Relaxed structures from a DFT study of these cases:
- rutile TiO2 with 1 Si for Ti in 8 formula units; stress-free
- anatase TiO2 with 1 Si for Ti in 8 formula units; stress-free
- α-PbO2-type TiO2 with 1 Si for Ti in 8 formula units; stress-free
- brookite TiO2 with 1 Si for Ti in 8 formula units; stress-free

They can include metastable forms, forms that only their symmetry keeps from distorting, and reference structures, such as a clean host or a free molecule. Many lattices were held, and may come from another functional. Learned potentials proposed many of the starting structures, and made any amorphous part.

A crystal, started in the rutile structure (Ti7SiO16), loosely relaxed in PBEsol with the lattice free:
{"group": "Imm2", "cell": {"a": 6.423, "b": 11.658, "c": 6.433}, "sites": [["O", "4c", 0.1976, 0, 0.9961], ["O", "4c", 0.2053, 0.5, 0.9984], ["O", "4d", 0, 0.1129, 0.3099], ["O", "4d", 0, 0.1135, 0.6834], ["O", "4d", 0, 0.3712, 0.3024], ["O", "4d", 0, 0.3746, 0.6938], ["O", "8e", 0.1954, 0.2491, 0.9973], ["Si", "2a", 0, 0, 0.4984], ["Ti", "2b", 0, 0.5, 0.4831], ["Ti", "4d", 0, 0.1238, 0.0134], ["Ti", "4d", 0, 0.2471, 0.5172], ["Ti", "4d", 0, 0.3762, 0.0001]]}

A crystal, started in the rutile structure (Ti7SiO16), relaxed in PBEsol with the lattice free:
{"group": "C2/m", "cell": {"a": 13.307, "b": 6.417, "c": 6.454, "beta": 118.88}, "sites": [["O", "4g", 0, 0.2054, 0], ["O", "4h", 0, 0.3026, 0.5], ["O", "4i", 0.1128, 0.5, 0.2986], ["O", "4i", 0.1135, 0.5, 0.9272], ["O", "4i", 0.1252, 0, 0.4268], ["O", "4i", 0.1282, 0, 0.8207], ["O", "8j", 0.2491, 0.3047, 0.7479], ["Si", "2b", 0, 0.5, 0], ["Ti", "2c", 0, 0, 0.5], ["Ti", "4i", 0.1237, 0.5, 0.645], ["Ti", "4i", 0.1237, 0, 0.1088], ["Ti", "4i", 0.247, 0.5, 0.273]]}

A crystal, started in the rutile structure (Ti7SiO16), relaxed in r2SCAN+rVV10 with the lattice free:
{"group": "C2/m", "cell": {"a": 13.326, "b": 6.408, "c": 6.431, "beta": 118.74}, "sites": [["O", "4g", 0, 0.2061, 0], ["O", "4h", 0, 0.3023, 0.5], ["O", "4i", 0.1125, 0.5, 0.2987], ["O", "4i", 0.113, 0.5, 0.9268], ["O", "4i", 0.1258, 0, 0.4275], ["O", "4i", 0.128, 0, 0.8213], ["O", "8j", 0.249, 0.3045, 0.7481], ["Si", "2b", 0, 0.5, 0], ["Ti", "2c", 0, 0, 0.5], ["Ti", "4i", 0.1235, 0, 0.1109], ["Ti", "4i", 0.1236, 0.5, 0.6422], ["Ti", "4i", 0.2465, 0.5, 0.2692]]}

A crystal, started in the rutile structure (Ti7SiO16), relaxed in LDA with the lattice free:
{"group": "C2/m", "cell": {"a": 13.212, "b": 6.367, "c": 6.379, "beta": 118.8}, "sites": [["O", "4g", 0, 0.2061, 0], ["O", "4h", 0, 0.3021, 0.5], ["O", "4i", 0.1128, 0.5, 0.3007], ["O", "4i", 0.1139, 0.5, 0.927], ["O", "4i", 0.1253, 0, 0.4266], ["O", "4i", 0.1286, 0, 0.8216], ["O", "8j", 0.2492, 0.3042, 0.7475], ["Si", "2b", 0, 0.5, 0], ["Ti", "2c", 0, 0, 0.5], ["Ti", "4i", 0.1236, 0, 0.1117], ["Ti", "4i", 0.1239, 0.5, 0.6401], ["Ti", "4i", 0.2469, 0.5, 0.2688]]}

A crystal, started in the columbite structure (Ti7SiO16), relaxed in PBEsol with the lattice free:
{"group": "C2", "cell": {"a": 8.985, "b": 10.849, "c": 4.832, "beta": 90.47}, "sites": [["O", "4c", 0.1073, 0.0603, 0.6933], ["O", "4c", 0.1106, 0.9477, 0.1643], ["O", "4c", 0.1147, 0.4404, 0.1676], ["O", "4c", 0.1169, 0.5586, 0.6697], ["O", "4c", 0.1249, 0.1834, 0.1558], ["O", "4c", 0.1352, 0.3077, 0.6628], ["O", "4c", 0.1365, 0.6921, 0.1738], ["O", "4c", 0.1398, 0.8066, 0.6691], ["Si", "2a", 0, 0.0746, 0], ["Ti", "2a", 0, 0.5903, 0], ["Ti", "2b", 0, 0.4184, 0.5], ["Ti", "2b", 0, 0.9082, 0.5], ["Ti", "4c", 0.2368, 0.1588, 0.4919], ["Ti", "4c", 0.2461, 0.3336, 0.995]]}

A crystal, started in the columbite structure (Ti7SiO16), loosely relaxed in r2SCAN+rVV10 with the lattice free:
{"group": "C2", "cell": {"a": 8.976, "b": 10.85, "c": 4.833, "beta": 90.48}, "sites": [["O", "4c", 0.1072, 0.0598, 0.6945], ["O", "4c", 0.1108, 0.948, 0.1641], ["O", "4c", 0.1151, 0.4409, 0.1681], ["O", "4c", 0.1174, 0.5583, 0.67], ["O", "4c", 0.1241, 0.1831, 0.1558], ["O", "4c", 0.1348, 0.3074, 0.663], ["O", "4c", 0.1362, 0.6926, 0.1743], ["O", "4c", 0.1395, 0.8062, 0.6696], ["Si", "2a", 0, 0.0751, 0], ["Ti", "2a", 0, 0.5906, 0], ["Ti", "2b", 0, 0.418, 0.5], ["Ti", "2b", 0, 0.9083, 0.5], ["Ti", "4c", 0.2366, 0.1586, 0.4921], ["Ti", "4c", 0.2463, 0.3341, 0.995]]}

A crystal, started in the columbite structure (Ti7SiO16), loosely relaxed in LDA with the lattice free:
{"group": "C2", "cell": {"a": 8.917, "b": 10.75, "c": 4.799, "beta": 90.47}, "sites": [["O", "4c", 0.1072, 0.0601, 0.6928], ["O", "4c", 0.1109, 0.9478, 0.1642], ["O", "4c", 0.1146, 0.4409, 0.1675], ["O", "4c", 0.1169, 0.5585, 0.6699], ["O", "4c", 0.125, 0.1839, 0.1548], ["O", "4c", 0.1349, 0.3074, 0.6625], ["O", "4c", 0.1365, 0.6922, 0.1747], ["O", "4c", 0.14, 0.8063, 0.669], ["Si", "2a", 0, 0.0746, 0], ["Ti", "2a", 0, 0.5897, 0], ["Ti", "2b", 0, 0.4187, 0.5], ["Ti", "2b", 0, 0.9085, 0.5], ["Ti", "4c", 0.2371, 0.1591, 0.4919], ["Ti", "4c", 0.2459, 0.333, 0.9949]]}

A crystal, started in the brookite structure (16 O, 1 Si and 7 Ti atoms), relaxed in PBEsol with the lattice free:
24
Lattice="0.0168 -0.0149 5.0798 -0.0065 5.3714 -0.0159 -9.0643 0.0109 -0.0301" pbc="T T T"
O -6.996 2.144 0.101
O -6.57 4.846 0.304
Ti -3.495 2.128 0.738
Ti -1.168 4.81 0.691
O -8.955 0.786 0.892
O -4.664 3.598 0.949
O -4.538 0.776 1.557
O -0.09 3.446 1.585
Ti -7.868 2.146 1.801
Si -5.693 4.821 1.851
O -2.47 2.056 2.345
O -2.085 4.749 2.364
O -6.597 3.402 2.608
O -6.86 0.56 2.666
Ti -3.33 0.529 3.239
Ti -1.148 3.164 3.266
O -4.713 4.626 3.332
O -8.927 1.833 3.429
O -4.452 1.937 4.135
O -0.033 4.509 4.128
Ti -7.801 0.475 4.349
Ti -5.703 3.267 4.36
O -2.464 0.553 4.896
O -2.09 3.234 4.888

A crystal, started in the brookite structure (16 O, 1 Si and 7 Ti atoms), loosely relaxed in r2SCAN+rVV10 with the lattice free:
24
Lattice="0.0161 -0.0161 5.0793 -0.0046 5.3705 -0.0171 -9.0565 0.0077 -0.0287" pbc="T T T"
O -6.987 2.138 0.1
O -6.561 4.84 0.309
Ti -3.489 2.13 0.735
Ti -1.165 4.814 0.692
O -8.95 0.789 0.89
O -4.657 3.599 0.954
O -4.538 0.771 1.56
O -0.085 3.45 1.59
Ti -7.853 2.148 1.8
Si -5.685 4.822 1.849
O -2.464 2.045 2.343
O -2.088 4.738 2.363
O -6.592 3.404 2.606
O -6.847 0.557 2.665
Ti -3.333 0.523 3.237
Ti -1.149 3.157 3.263
O -4.71 4.618 3.329
O -8.923 1.821 3.424
O -4.452 1.931 4.137
O -0.026 4.499 4.133
Ti -7.798 0.471 4.348
Ti -5.699 3.27 4.36
O -2.459 0.557 4.895
O -2.093 3.238 4.887

A crystal, started in the brookite structure (16 O, 1 Si and 7 Ti atoms), loosely relaxed in LDA with the lattice free:
24
Lattice="0.0166 -0.0153 5.0408 -0.0038 5.328 -0.0162 -8.9938 0.0064 -0.0297" pbc="T T T"
O -6.94 2.121 0.1
O -6.518 4.804 0.298
Ti -3.459 2.112 0.728
Ti -1.159 4.768 0.686
O -8.884 0.774 0.889
O -4.625 3.568 0.943
O -4.5 0.768 1.545
O -0.089 3.416 1.572
Ti -7.802 2.117 1.789
Si -5.643 4.779 1.832
O -2.448 2.04 2.328
O -2.068 4.709 2.349
O -6.804 0.553 2.643
O -6.546 3.371 2.586
Ti -3.308 0.528 3.215
Ti -1.139 3.141 3.235
O -4.673 4.584 3.31
O -8.857 1.812 3.407
O -4.416 1.917 4.1
O -0.033 4.471 4.095
Ti -7.744 0.47 4.315
Ti -5.661 3.24 4.324
O -2.442 0.549 4.863
O -2.076 3.206 4.854
